Relaxed structures: CuGa3As2Se2

In CuGa3As2Se2, every As atom was replaced by Sb or Bi. Each began in the structure of CuGa3As2Se2, and the atoms and the lattice relaxed within its symmetry.

CuGa3As2Se2 (P-4m2), relaxed in PBEsol+D3(BJ) (GPAW):
{"group": "P-4m2", "cell": {"a": 3.951, "c": 11.146}, "sites": [["As", "2g", 0, 0.5, 0.3725], ["Cu", "1a", 0, 0, 0], ["Ga", "1d", 0, 0, 0.5], ["Ga", "2f", 0.5, 0.5, 0.2461], ["Se", "2g", 0, 0.5, 0.8838]]}

CuGa3As2Se2 (P-4m2), relaxed in vdW-DF3-opt1 (Quantum ESPRESSO):
{"group": "P-4m2", "cell": {"a": 3.984, "c": 11.251}, "sites": [["As", "2g", 0, 0.5, 0.3729], ["Cu", "1a", 0, 0, 0], ["Ga", "1d", 0, 0, 0.5], ["Ga", "2f", 0.5, 0.5, 0.2469], ["Se", "2g", 0, 0.5, 0.883]]}

CuGa3As2Se2 (P-4m2), relaxed in r2SCAN+D4 (VASP):
{"group": "P-4m2", "cell": {"a": 3.961, "c": 11.24}, "sites": [["As", "2g", 0, 0.5, 0.3736], ["Cu", "1a", 0, 0, 0], ["Ga", "1d", 0, 0, 0.5], ["Ga", "2f", 0.5, 0.5, 0.2484], ["Se", "2g", 0, 0.5, 0.8802]]}

CuGa3Sb2Se2 (P-4m2), relaxed in PBEsol (our DFT code):
{"group": "P-4m2", "cell": {"a": 4.173, "c": 11.469}, "sites": [["Cu", "1a", 0, 0, 0], ["Ga", "1d", 0, 0, 0.5], ["Ga", "2f", 0.5, 0.5, 0.227], ["Sb", "2g", 0, 0.5, 0.3632], ["Se", "2g", 0, 0.5, 0.8951]]}

CuGa3Sb2Se2 (P-4m2), relaxed in PBEsol+D3(BJ) (GPAW):
{"group": "P-4m2", "cell": {"a": 4.141, "c": 11.333}, "sites": [["Cu", "1a", 0, 0, 0], ["Ga", "1d", 0, 0, 0.5], ["Ga", "2f", 0.5, 0.5, 0.2267], ["Sb", "2g", 0, 0.5, 0.3629], ["Se", "2g", 0, 0.5, 0.8954]]}

CuGa3Sb2Se2 (P-4m2), relaxed in vdW-DF3-opt1 (Quantum ESPRESSO):
{"group": "P-4m2", "cell": {"a": 4.186, "c": 11.487}, "sites": [["Cu", "1a", 0, 0, 0], ["Ga", "1d", 0, 0, 0.5], ["Ga", "2f", 0.5, 0.5, 0.2275], ["Sb", "2g", 0, 0.5, 0.3633], ["Se", "2g", 0, 0.5, 0.8949]]}

CuGa3Sb2Se2 (P-4m2), relaxed in r2SCAN+D4 (VASP):
{"group": "P-4m2", "cell": {"a": 4.173, "c": 11.495}, "sites": [["Cu", "1a", 0, 0, 0], ["Ga", "1d", 0, 0, 0.5], ["Ga", "2f", 0.5, 0.5, 0.2285], ["Sb", "2g", 0, 0.5, 0.3638], ["Se", "2g", 0, 0.5, 0.8924]]}

CuGa3Sb2Se2 (P-4m2), relaxed in HSE06 (our DFT code):
{"group": "P-4m2", "cell": {"a": 4.192, "c": 11.628}, "sites": [["Cu", "1a", 0, 0, 0], ["Ga", "1d", 0, 0, 0.5], ["Ga", "2f", 0.5, 0.5, 0.2304], ["Sb", "2g", 0, 0.5, 0.3648], ["Se", "2g", 0, 0.5, 0.8887]]}

CuGa3Sb2Se2 (P-4m2), relaxed in r2SCAN0 (VASP):
{"group": "P-4m2", "cell": {"a": 4.158, "c": 11.549}, "sites": [["Cu", "1a", 0, 0, 0], ["Ga", "1d", 0, 0, 0.5], ["Ga", "2f", 0.5, 0.5, 0.2307], ["Sb", "2g", 0, 0.5, 0.3649], ["Se", "2g", 0, 0.5, 0.8881]]}

CuGa3Bi2Se2 (P-4m2), relaxed in PBEsol (our DFT code):
{"group": "P-4m2", "cell": {"a": 4.255, "c": 11.653}, "sites": [["Bi", "2g", 0, 0.5, 0.3587], ["Cu", "1a", 0, 0, 0], ["Ga", "1d", 0, 0, 0.5], ["Ga", "2f", 0.5, 0.5, 0.2172], ["Se", "2g", 0, 0.5, 0.9006]]}

CuGa3Bi2Se2 (P-4m2), relaxed in PBEsol+D3(BJ) (GPAW):
{"group": "P-4m2", "cell": {"a": 4.222, "c": 11.472}, "sites": [["Bi", "2g", 0, 0.5, 0.3584], ["Cu", "1a", 0, 0, 0], ["Ga", "1d", 0, 0, 0.5], ["Ga", "2f", 0.5, 0.5, 0.2171], ["Se", "2g", 0, 0.5, 0.9009]]}

CuGa3Bi2Se2 (P-4m2), relaxed in vdW-DF3-opt1 (Quantum ESPRESSO):
{"group": "P-4m2", "cell": {"a": 4.269, "c": 11.675}, "sites": [["Bi", "2g", 0, 0.5, 0.3587], ["Cu", "1a", 0, 0, 0], ["Ga", "1d", 0, 0, 0.5], ["Ga", "2f", 0.5, 0.5, 0.2175], ["Se", "2g", 0, 0.5, 0.9005]]}

CuGa3Bi2Se2 (P-4m2), relaxed in r2SCAN+D4 (VASP):
{"group": "P-4m2", "cell": {"a": 4.259, "c": 11.678}, "sites": [["Bi", "2g", 0, 0.5, 0.3592], ["Cu", "1a", 0, 0, 0], ["Ga", "1d", 0, 0, 0.5], ["Ga", "2f", 0.5, 0.5, 0.2188], ["Se", "2g", 0, 0.5, 0.8981]]}

CuGa3Bi2Se2 (P-4m2), relaxed in HSE06 (our DFT code):
{"group": "P-4m2", "cell": {"a": 4.274, "c": 11.794}, "sites": [["Bi", "2g", 0, 0.5, 0.3607], ["Cu", "1a", 0, 0, 0], ["Ga", "1d", 0, 0, 0.5], ["Ga", "2f", 0.5, 0.5, 0.2218], ["Se", "2g", 0, 0.5, 0.8939]]}

CuGa3Bi2Se2 (P-4m2), relaxed in LDA (CP2K):
{"group": "P-4m2", "cell": {"a": 4.217, "c": 11.543}, "sites": [["Bi", "2g", 0, 0.5, 0.3595], ["Cu", "1a", 0, 0, 0], ["Ga", "1d", 0, 0, 0.5], ["Ga", "2f", 0.5, 0.5, 0.219], ["Se", "2g", 0, 0.5, 0.8994]]}

CuGa3Sb2Se2 (P-4m2), held on the lattice of CuGa3As2Se2, relaxed in r2SCAN (our DFT code):
{"group": "P-4m2", "cell": {"a": 3.98, "c": 11.265}, "sites": [["Cu", "1a", 0, 0, 0], ["Ga", "1d", 0, 0, 0.5], ["Ga", "2f", 0.5, 0.5, 0.2276], ["Sb", "2g", 0, 0.5, 0.3637], ["Se", "2g", 0, 0.5, 0.8927]]}

CuGa3Sb2Se2 (P-4m2), held on the lattice of CuGa3As2Se2, relaxed in PBEsol (our DFT code):
{"group": "P-4m2", "cell": {"a": 3.976, "c": 11.194}, "sites": [["Cu", "1a", 0, 0, 0], ["Ga", "1d", 0, 0, 0.5], ["Ga", "2f", 0.5, 0.5, 0.2264], ["Sb", "2g", 0, 0.5, 0.3631], ["Se", "2g", 0, 0.5, 0.8948]]}

CuGa3Sb2Se2 (P-4m2), held on the lattice of CuGa3As2Se2, relaxed in PBEsol+D3(BJ) (GPAW):
{"group": "P-4m2", "cell": {"a": 3.956, "c": 11.125}, "sites": [["Cu", "1a", 0, 0, 0], ["Ga", "1d", 0, 0, 0.5], ["Ga", "2f", 0.5, 0.5, 0.2266], ["Sb", "2g", 0, 0.5, 0.3631], ["Se", "2g", 0, 0.5, 0.8952]]}

CuGa3Sb2Se2 (P-4m2), held on the lattice of CuGa3As2Se2, relaxed in vdW-DF3-opt1 (Quantum ESPRESSO):
{"group": "P-4m2", "cell": {"a": 3.99, "c": 11.23}, "sites": [["Cu", "1a", 0, 0, 0], ["Ga", "1d", 0, 0, 0.5], ["Ga", "2f", 0.5, 0.5, 0.2271], ["Sb", "2g", 0, 0.5, 0.3634], ["Se", "2g", 0, 0.5, 0.8944]]}

CuGa3Sb2Se2 (P-4m2), held on the lattice of CuGa3As2Se2, relaxed in r2SCAN+D4 (VASP):
{"group": "P-4m2", "cell": {"a": 3.963, "c": 11.225}, "sites": [["Cu", "1a", 0, 0, 0], ["Ga", "1d", 0, 0, 0.5], ["Ga", "2f", 0.5, 0.5, 0.2272], ["Sb", "2g", 0, 0.5, 0.3635], ["Se", "2g", 0, 0.5, 0.893]]}

CuGa3Sb2Se2 (P-4m2), held on the lattice of CuGa3As2Se2, relaxed in HSE06 (our DFT code):
{"group": "P-4m2", "cell": {"a": 3.99, "c": 11.342}, "sites": [["Cu", "1a", 0, 0, 0], ["Ga", "1d", 0, 0, 0.5], ["Ga", "2f", 0.5, 0.5, 0.2285], ["Sb", "2g", 0, 0.5, 0.3642], ["Se", "2g", 0, 0.5, 0.8907]]}
